Relaxed structures from a DFT study of the reaction Ru(acac)2(CO)2* → Ru(acac)2(CO)* + CO* on Al-terminated RuAl(100) precovered with 1.9 acac per nm²

They can include metastable forms and reference structures, such as a clean host or a free molecule. Learned potentials proposed many of the starting structures, and made any amorphous part.

A slab (Al72C15H21O6Ru54), relaxed in rev-vdW-DF2 with the first 72 atoms held:
168
Lattice="12.6974 0 0 0 12.6974 0 0 0 30" pbc="T T F"
Al 0 0 6
Al 4.233 0 6
Al 8.465 0 6
Al 2.116 2.116 6
Al 6.349 2.116 6
Al 10.581 2.116 6
Al 0 4.233 6
Al 4.233 4.233 6
Al 8.465 4.233 6
Al 2.116 6.349 6
Al 6.349 6.349 6
Al 10.581 6.349 6
Al 0 8.465 6
Al 4.233 8.465 6
Al 8.465 8.465 6
Al 2.116 10.581 6
Al 6.349 10.581 6
Al 10.581 10.581 6
Ru 2.116 0 7.496
Ru 6.349 0 7.496
Ru 10.581 0 7.496
Ru 0 2.116 7.496
Ru 4.233 2.116 7.496
Ru 8.465 2.116 7.496
Ru 2.116 4.233 7.496
Ru 6.349 4.233 7.496
Ru 10.581 4.233 7.496
Ru 0 6.349 7.496
Ru 4.233 6.349 7.496
Ru 8.465 6.349 7.496
Ru 2.116 8.465 7.496
Ru 6.349 8.465 7.496
Ru 10.581 8.465 7.496
Ru 0 10.581 7.496
Ru 4.233 10.581 7.496
Ru 8.465 10.581 7.496
Al 0 0 8.993
Al 4.233 0 8.993
Al 8.465 0 8.993
Al 2.116 2.116 8.993
Al 6.349 2.116 8.993
Al 10.581 2.116 8.993
Al 0 4.233 8.993
Al 4.233 4.233 8.993
Al 8.465 4.233 8.993
Al 2.116 6.349 8.993
Al 6.349 6.349 8.993
Al 10.581 6.349 8.993
Al 0 8.465 8.993
Al 4.233 8.465 8.993
Al 8.465 8.465 8.993
Al 2.116 10.581 8.993
Al 6.349 10.581 8.993
Al 10.581 10.581 8.993
Ru 2.116 0 10.489
Ru 6.349 0 10.489
Ru 10.581 0 10.489
Ru 0 2.116 10.489
Ru 4.233 2.116 10.489
Ru 8.465 2.116 10.489
Ru 2.116 4.233 10.489
Ru 6.349 4.233 10.489
Ru 10.581 4.233 10.489
Ru 0 6.349 10.489
Ru 4.233 6.349 10.489
Ru 8.465 6.349 10.489
Ru 2.116 8.465 10.489
Ru 6.349 8.465 10.489
Ru 10.581 8.465 10.489
Ru 0 10.581 10.489
Ru 4.233 10.581 10.489
Ru 8.465 10.581 10.489
Al 4.224 0.002 11.955
Al 8.468 0 11.953
Al 2.112 2.121 11.98
Al 6.346 2.117 11.953
Al 10.589 2.115 11.956
Al 0.005 4.227 11.981
Al 4.224 4.235 11.955
Al 8.468 4.232 11.953
Al 6.346 6.35 11.953
Al 10.589 6.348 11.956
Al 2.112 6.354 11.98
Al 0.005 8.459 11.981
Al 4.224 8.467 11.955
Al 8.468 8.465 11.953
Al 2.112 10.586 11.98
Al 6.346 10.582 11.953
Al 10.589 10.58 11.956
Al 0.004 12.692 11.981
Ru 2.093 0.012 13.544
Ru 6.354 0.003 13.525
Ru 0.02 2.104 13.543
Ru 4.217 2.123 13.51
Ru 8.462 2.116 13.527
Ru 2.093 4.244 13.544
Ru 6.354 4.235 13.525
Ru 10.599 4.23 13.51
Ru 0.02 6.337 13.544
Ru 8.462 6.348 13.527
Ru 4.217 6.355 13.51
Ru 2.093 8.477 13.544
Ru 6.354 8.468 13.525
Ru 10.599 8.462 13.51
Ru 0.02 10.569 13.544
Ru 4.217 10.588 13.51
Ru 8.462 10.581 13.527
Ru 10.599 12.695 13.51
Al 4.212 0.009 14.744
Al 4.212 4.241 14.744
Al 4.212 8.474 14.744
Al 8.491 -0.001 14.768
Al 6.326 2.119 14.768
Al 10.603 2.113 14.752
Al 8.491 4.232 14.768
Al 10.603 6.346 14.752
Al 6.326 6.351 14.768
Al 8.491 8.464 14.768
Al 6.326 10.584 14.768
Al 10.603 10.578 14.752
Al 2.114 2.131 14.936
Al 2.114 6.364 14.936
Al 2.113 10.597 14.936
Al 0.004 4.211 14.951
Al 0.004 8.443 14.952
Al 0.004 12.676 14.952
O 2.091 2.249 16.748
O 2.089 6.481 16.748
O 2.085 10.72 16.747
O 12.558 4.141 16.773
O 12.557 8.375 16.774
O 12.553 12.612 16.773
H 4.436 2.733 17.934
C 2.305 2.792 17.895
C 2.307 7.027 17.893
H 4.438 6.97 17.925
H 4.431 11.212 17.93
C 2.301 11.262 17.895
C 0.246 0.022 17.993
C 0.253 4.253 17.992
C 0.254 8.486 17.993
H 11.83 1.794 18.423
H 11.834 6.024 18.415
H 11.833 10.255 18.42
C 1.425 3.685 18.523
C 1.428 7.919 18.521
C 1.419 12.152 18.524
H 3.659 1.299 18.618
C 3.592 2.397 18.566
H 3.665 5.536 18.612
C 3.596 6.634 18.56
H 3.663 9.772 18.609
C 3.59 10.87 18.561
H 11.048 0.291 18.939
C 12.02 0.81 18.881
H 11.058 4.523 18.944
C 12.028 5.044 18.878
H 11.06 8.751 18.947
C 12.029 9.274 18.881
H 1.671 8.195 19.549
H 3.701 2.825 19.57
H 1.666 3.959 19.55
H 3.708 7.063 19.564
H 3.699 11.295 19.567
H 1.659 12.424 19.552
H 12.416 0.948 19.894
H 12.428 5.189 19.89
H 12.43 9.419 19.892

A slab (Al72C15H21O6Ru54), relaxed in rev-vdW-DF2 with the first 72 atoms held:
168
Lattice="12.6974 0 0 0 12.6974 0 0 0 30" pbc="T T F"
Al 0 0 6
Al 4.233 0 6
Al 8.465 0 6
Al 2.116 2.116 6
Al 6.349 2.116 6
Al 10.581 2.116 6
Al 0 4.233 6
Al 4.233 4.233 6
Al 8.465 4.233 6
Al 2.116 6.349 6
Al 6.349 6.349 6
Al 10.581 6.349 6
Al 0 8.465 6
Al 4.233 8.465 6
Al 8.465 8.465 6
Al 2.116 10.581 6
Al 6.349 10.581 6
Al 10.581 10.581 6
Ru 2.116 0 7.496
Ru 6.349 0 7.496
Ru 10.581 0 7.496
Ru 0 2.116 7.496
Ru 4.233 2.116 7.496
Ru 8.465 2.116 7.496
Ru 2.116 4.233 7.496
Ru 6.349 4.233 7.496
Ru 10.581 4.233 7.496
Ru 0 6.349 7.496
Ru 4.233 6.349 7.496
Ru 8.465 6.349 7.496
Ru 2.116 8.465 7.496
Ru 6.349 8.465 7.496
Ru 10.581 8.465 7.496
Ru 0 10.581 7.496
Ru 4.233 10.581 7.496
Ru 8.465 10.581 7.496
Al 0 0 8.993
Al 4.233 0 8.993
Al 8.465 0 8.993
Al 2.116 2.116 8.993
Al 6.349 2.116 8.993
Al 10.581 2.116 8.993
Al 0 4.233 8.993
Al 4.233 4.233 8.993
Al 8.465 4.233 8.993
Al 2.116 6.349 8.993
Al 6.349 6.349 8.993
Al 10.581 6.349 8.993
Al 0 8.465 8.993
Al 4.233 8.465 8.993
Al 8.465 8.465 8.993
Al 2.116 10.581 8.993
Al 6.349 10.581 8.993
Al 10.581 10.581 8.993
Ru 2.116 0 10.489
Ru 6.349 0 10.489
Ru 10.581 0 10.489
Ru 0 2.116 10.489
Ru 4.233 2.116 10.489
Ru 8.465 2.116 10.489
Ru 2.116 4.233 10.489
Ru 6.349 4.233 10.489
Ru 10.581 4.233 10.489
Ru 0 6.349 10.489
Ru 4.233 6.349 10.489
Ru 8.465 6.349 10.489
Ru 2.116 8.465 10.489
Ru 6.349 8.465 10.489
Ru 10.581 8.465 10.489
Ru 0 10.581 10.489
Ru 4.233 10.581 10.489
Ru 8.465 10.581 10.489
Al 4.233 0.003 11.964
Al 8.474 0.001 11.973
Al 2.119 2.117 11.957
Al 6.354 2.116 11.952
Al 10.575 2.108 11.958
Al 0.005 4.232 11.959
Al 4.23 4.237 11.963
Al 8.462 4.226 11.961
Al 6.347 6.344 11.953
Al 2.115 6.352 11.973
Al 10.588 6.35 11.959
Al 0.004 8.469 11.961
Al 4.226 8.465 11.957
Al 8.467 8.468 11.951
Al 2.109 10.577 11.981
Al 6.344 10.586 11.957
Al 10.585 10.585 11.972
Al 12.693 12.689 11.972
Ru 6.372 0.001 13.524
Ru 4.239 2.149 13.51
Ru 8.466 2.092 13.534
Ru 12.696 2.09 13.497
Ru 6.331 4.235 13.525
Ru 10.579 4.233 13.527
Ru 2.137 4.251 13.541
Ru 0.023 6.343 13.538
Ru 4.217 6.331 13.526
Ru 8.466 6.346 13.535
Ru 2.118 8.465 13.534
Ru 6.349 8.463 13.496
Ru 10.578 8.483 13.51
Ru 4.209 10.585 13.541
Ru 8.479 10.6 13.525
Ru 12.689 10.603 13.542
Ru 2.102 12.681 13.533
Ru 10.583 12.673 13.547
Al 4.236 0.032 14.746
Al 2.118 2.115 14.739
Al 0 8.482 14.748
Al 6.346 2.115 14.76
Al 10.59 2.095 14.753
Al 0.016 4.2 14.752
Al 8.446 4.211 14.766
Al 6.33 6.352 14.76
Al 10.601 6.37 14.762
Al 4.232 8.451 14.754
Al 8.464 8.486 14.755
Al 6.349 10.58 14.752
Al 2.134 6.366 14.945
Al 2.083 10.569 14.946
Al 10.581 10.58 14.937
Al 12.694 12.689 14.941
Al 4.23 4.25 14.95
Al 8.488 12.679 14.954
O 0.034 0.059 16.775
O 4.29 4.241 16.779
O 2.212 6.312 16.77
O 10.453 10.544 16.751
O 2.055 10.648 16.784
O 8.417 12.658 16.777
H 4.574 10.793 17.628
C 0.733 0.452 17.788
H 0.149 2.503 17.838
C 1.847 5.675 17.831
H 12.476 6.186 17.811
C 2.526 11.368 17.752
C 3.682 3.939 17.875
C 8.845 0.054 17.986
H 4.352 1.92 18.037
C 10.615 10.949 17.956
H 12.597 10.201 18.182
C 1.926 12.546 18.226
H 8.25 2.075 18.334
C 2.519 4.562 18.359
C 3.777 10.844 18.395
C 0.171 1.634 18.523
C 0.628 6.221 18.519
C 9.869 11.98 18.555
C 4.327 2.832 18.662
H 3.614 9.809 18.737
C 11.652 10.204 18.75
H 7.059 0.869 18.836
C 8.138 1.089 18.82
H 11.823 1.422 18.799
H 0.786 7.285 18.76
H 5.374 3.099 18.876
H 11.335 9.152 18.856
H 2.403 0.312 19.09
H 4.12 11.461 19.235
H 2.126 4.17 19.297
H 0.748 1.897 19.419
H 0.365 5.671 19.431
H 3.807 2.615 19.604
H 10.094 12.185 19.602
H 11.817 10.631 19.747
H 8.515 1.144 19.848

A slab (Al72C15H21O6Ru54), relaxed in rev-vdW-DF2 with the first 72 atoms held:
168
Lattice="12.6974 0 0 0 12.6974 0 0 0 30" pbc="T T F"
Al 0 0 6
Al 4.233 0 6
Al 8.465 0 6
Al 2.116 2.116 6
Al 6.349 2.116 6
Al 10.581 2.116 6
Al 0 4.233 6
Al 4.233 4.233 6
Al 8.465 4.233 6
Al 2.116 6.349 6
Al 6.349 6.349 6
Al 10.581 6.349 6
Al 0 8.465 6
Al 4.233 8.465 6
Al 8.465 8.465 6
Al 2.116 10.581 6
Al 6.349 10.581 6
Al 10.581 10.581 6
Ru 2.116 0 7.496
Ru 6.349 0 7.496
Ru 10.581 0 7.496
Ru 0 2.116 7.496
Ru 4.233 2.116 7.496
Ru 8.465 2.116 7.496
Ru 2.116 4.233 7.496
Ru 6.349 4.233 7.496
Ru 10.581 4.233 7.496
Ru 0 6.349 7.496
Ru 4.233 6.349 7.496
Ru 8.465 6.349 7.496
Ru 2.116 8.465 7.496
Ru 6.349 8.465 7.496
Ru 10.581 8.465 7.496
Ru 0 10.581 7.496
Ru 4.233 10.581 7.496
Ru 8.465 10.581 7.496
Al 0 0 8.993
Al 4.233 0 8.993
Al 8.465 0 8.993
Al 2.116 2.116 8.993
Al 6.349 2.116 8.993
Al 10.581 2.116 8.993
Al 0 4.233 8.993
Al 4.233 4.233 8.993
Al 8.465 4.233 8.993
Al 2.116 6.349 8.993
Al 6.349 6.349 8.993
Al 10.581 6.349 8.993
Al 0 8.465 8.993
Al 4.233 8.465 8.993
Al 8.465 8.465 8.993
Al 2.116 10.581 8.993
Al 6.349 10.581 8.993
Al 10.581 10.581 8.993
Ru 2.116 0 10.489
Ru 6.349 0 10.489
Ru 10.581 0 10.489
Ru 0 2.116 10.489
Ru 4.233 2.116 10.489
Ru 8.465 2.116 10.489
Ru 2.116 4.233 10.489
Ru 6.349 4.233 10.489
Ru 10.581 4.233 10.489
Ru 0 6.349 10.489
Ru 4.233 6.349 10.489
Ru 8.465 6.349 10.489
Ru 2.116 8.465 10.489
Ru 6.349 8.465 10.489
Ru 10.581 8.465 10.489
Ru 0 10.581 10.489
Ru 4.233 10.581 10.489
Ru 8.465 10.581 10.489
Al 2.117 2.109 11.956
Al 6.35 2.109 11.956
Al 10.582 2.108 11.956
Al 0 4.23 11.953
Al 4.233 4.23 11.953
Al 8.465 4.23 11.953
Al 2.115 6.351 11.953
Al 6.348 6.351 11.953
Al 10.58 6.351 11.953
Al 4.23 8.473 11.955
Al 8.463 8.473 11.955
Al 12.695 8.473 11.955
Al 2.112 10.585 11.98
Al 6.344 10.585 11.98
Al 10.577 10.585 11.98
Al 0.006 12.693 11.98
Al 4.238 12.693 11.98
Al 8.471 12.693 11.98
Ru 0.003 2.099 13.509
Ru 4.235 2.099 13.509
Ru 8.468 2.099 13.509
Ru 2.117 4.236 13.527
Ru 6.35 4.236 13.527
Ru 10.582 4.236 13.527
Ru 4.23 6.344 13.525
Ru 8.462 6.344 13.525
Ru 12.695 6.344 13.525
Ru 2.111 8.481 13.511
Ru 6.343 8.481 13.511
Ru 10.575 8.481 13.511
Ru 4.222 10.605 13.544
Ru 8.454 10.605 13.544
Ru 12.686 10.605 13.544
Ru 2.128 12.677 13.543
Ru 6.361 12.677 13.543
Ru 10.593 12.677 13.543
Al 4.225 8.486 14.745
Al 8.457 8.486 14.745
Al 12.69 8.486 14.745
Al 2.119 2.094 14.751
Al 6.352 2.094 14.751
Al 10.584 2.094 14.751
Al 0.001 4.207 14.767
Al 4.233 4.207 14.767
Al 8.466 4.207 14.767
Al 2.114 6.372 14.768
Al 6.346 6.372 14.768
Al 10.579 6.372 14.768
Al 2.102 10.585 14.938
Al 6.334 10.585 14.938
Al 10.567 10.585 14.938
Al 0.022 12.693 14.951
Al 4.254 12.693 14.951
Al 8.487 12.693 14.951
O 1.993 10.603 16.749
O 6.224 10.604 16.749
O 10.457 10.605 16.749
O 0.096 0.139 16.77
O 4.326 0.141 16.769
O 8.56 0.141 16.77
C 1.478 10.416 17.913
C 5.709 10.418 17.913
C 9.941 10.418 17.913
H 1.558 8.288 18.001
H 5.786 8.29 18.002
H 10.019 8.289 17.999
C 0.01 12.466 17.998
C 4.242 12.469 17.998
C 8.474 12.468 17.998
H 2.468 0.877 18.442
H 6.701 0.878 18.44
H 10.935 0.876 18.44
C 0.594 11.307 18.539
C 4.826 11.31 18.539
C 9.058 11.309 18.539
C 1.897 9.149 18.606
H 2.996 9.094 18.64
H 7.225 9.094 18.641
C 10.358 9.149 18.605
H 11.458 9.093 18.64
C 6.126 9.151 18.607
C 3.464 0.707 18.881
C 7.696 0.706 18.882
C 11.929 0.703 18.882
H 3.974 1.685 18.907
H 8.208 1.683 18.911
H 12.442 1.68 18.912
H 1.488 9.06 19.621
H 5.717 9.063 19.621
H 9.949 9.06 19.619
H 0.344 11.087 19.578
H 4.576 11.091 19.578
H 8.808 11.089 19.578
H 3.351 0.332 19.906
H 7.58 0.329 19.905
H 11.813 0.326 19.905

A slab (Al72C15H21O6Ru54), relaxed in rev-vdW-DF2 with the first 72 atoms held:
168
Lattice="12.6974 0 0 0 12.6974 0 0 0 30" pbc="T T F"
Al 0 0 6
Al 4.233 0 6
Al 8.465 0 6
Al 2.116 2.116 6
Al 6.349 2.116 6
Al 10.581 2.116 6
Al 0 4.233 6
Al 4.233 4.233 6
Al 8.465 4.233 6
Al 2.116 6.349 6
Al 6.349 6.349 6
Al 10.581 6.349 6
Al 0 8.465 6
Al 4.233 8.465 6
Al 8.465 8.465 6
Al 2.116 10.581 6
Al 6.349 10.581 6
Al 10.581 10.581 6
Ru 2.116 0 7.496
Ru 6.349 0 7.496
Ru 10.581 0 7.496
Ru 0 2.116 7.496
Ru 4.233 2.116 7.496
Ru 8.465 2.116 7.496
Ru 2.116 4.233 7.496
Ru 6.349 4.233 7.496
Ru 10.581 4.233 7.496
Ru 0 6.349 7.496
Ru 4.233 6.349 7.496
Ru 8.465 6.349 7.496
Ru 2.116 8.465 7.496
Ru 6.349 8.465 7.496
Ru 10.581 8.465 7.496
Ru 0 10.581 7.496
Ru 4.233 10.581 7.496
Ru 8.465 10.581 7.496
Al 0 0 8.993
Al 4.233 0 8.993
Al 8.465 0 8.993
Al 2.116 2.116 8.993
Al 6.349 2.116 8.993
Al 10.581 2.116 8.993
Al 0 4.233 8.993
Al 4.233 4.233 8.993
Al 8.465 4.233 8.993
Al 2.116 6.349 8.993
Al 6.349 6.349 8.993
Al 10.581 6.349 8.993
Al 0 8.465 8.993
Al 4.233 8.465 8.993
Al 8.465 8.465 8.993
Al 2.116 10.581 8.993
Al 6.349 10.581 8.993
Al 10.581 10.581 8.993
Ru 2.116 0 10.489
Ru 6.349 0 10.489
Ru 10.581 0 10.489
Ru 0 2.116 10.489
Ru 4.233 2.116 10.489
Ru 8.465 2.116 10.489
Ru 2.116 4.233 10.489
Ru 6.349 4.233 10.489
Ru 10.581 4.233 10.489
Ru 0 6.349 10.489
Ru 4.233 6.349 10.489
Ru 8.465 6.349 10.489
Ru 2.116 8.465 10.489
Ru 6.349 8.465 10.489
Ru 10.581 8.465 10.489
Ru 0 10.581 10.489
Ru 4.233 10.581 10.489
Ru 8.465 10.581 10.489
Al 6.353 6.343 11.945
Al 4.225 8.471 11.948
Al 12.694 0.002 11.975
Al 2.118 2.115 11.969
Al 6.346 2.114 11.958
Al 10.585 2.112 11.963
Al 0.001 4.23 11.972
Al 4.227 4.231 11.954
Al 8.47 4.226 11.96
Al 2.111 6.35 11.96
Al 10.584 6.351 11.958
Al 0.003 8.463 11.963
Al 8.466 8.47 11.953
Al 2.111 10.585 11.977
Al 6.347 10.586 11.959
Al 10.583 10.581 11.971
Al 4.235 12.695 11.963
Al 8.468 12.696 11.973
Ru 2.097 0.003 13.526
Ru 0.028 2.115 13.52
Ru 4.211 2.12 13.517
Ru 8.462 2.095 13.533
Ru 2.101 4.218 13.539
Ru 6.35 4.235 13.529
Ru 10.601 4.235 13.533
Ru 0.002 6.325 13.536
Ru 8.462 6.346 13.528
Ru 4.238 6.353 13.502
Ru 2.119 8.49 13.535
Ru 6.343 8.458 13.498
Ru 10.576 8.485 13.516
Ru 4.208 10.578 13.533
Ru 8.478 10.596 13.539
Ru 12.695 10.599 13.531
Ru 6.373 12.695 13.536
Ru 10.582 12.671 13.525
Al 4.226 0.002 14.746
Al 10.605 2.093 14.738
Al 12.694 8.47 14.747
Al 6.33 2.112 14.764
Al 4.213 4.238 14.759
Al 8.485 4.211 14.766
Al 2.126 6.354 14.752
Al 6.345 6.353 14.773
Al 10.584 6.367 14.764
Al 4.233 8.466 14.77
Al 8.456 8.482 14.755
Al 6.343 10.569 14.75
Al 12.687 0.013 14.913
Al 2.104 2.101 14.941
Al 0.004 4.195 14.944
Al 10.596 10.593 14.938
Al 8.502 12.692 14.948
Al 2.081 10.62 14.953
O 0.017 0.002 16.717
O 2.215 2.044 16.767
O 0.101 4.077 16.771
O 10.602 10.505 16.771
O 2.096 10.628 16.776
O 8.567 12.606 16.785
H 0.397 6.571 17.642
H 6.05 12.378 17.61
C 0.764 4.48 17.805
C 9.953 10.159 17.828
C 8.117 11.893 17.767
C 2.43 2.587 17.911
H 10.583 8.127 17.933
C 1.811 10.693 18.026
C 0.039 12.497 17.976
H 4.41 1.859 18.222
C 8.757 10.752 18.274
H 10.773 0.505 18.414
C 1.827 3.771 18.379
C 0.303 5.777 18.407
C 6.839 12.38 18.387
H 12.05 1.719 18.607
H 2.392 8.708 18.569
C 10.558 9.015 18.592
C 0.869 11.552 18.613
H 6.958 0.732 18.704
H 11.928 5.713 18.654
H 3.674 9.912 18.739
C 11.801 0.658 18.782
C 3.446 1.875 18.761
H 11.606 9.257 18.835
H 3.136 0.825 18.89
C 2.595 9.742 18.894
H 8.305 10.304 19.16
H 6.513 11.771 19.239
H 2.207 4.157 19.326
H 0.872 6.063 19.301
H 10.011 8.773 19.511
H 3.585 2.34 19.745
H 0.775 11.486 19.697
H 11.845 0.445 19.857
H 2.358 9.842 19.96
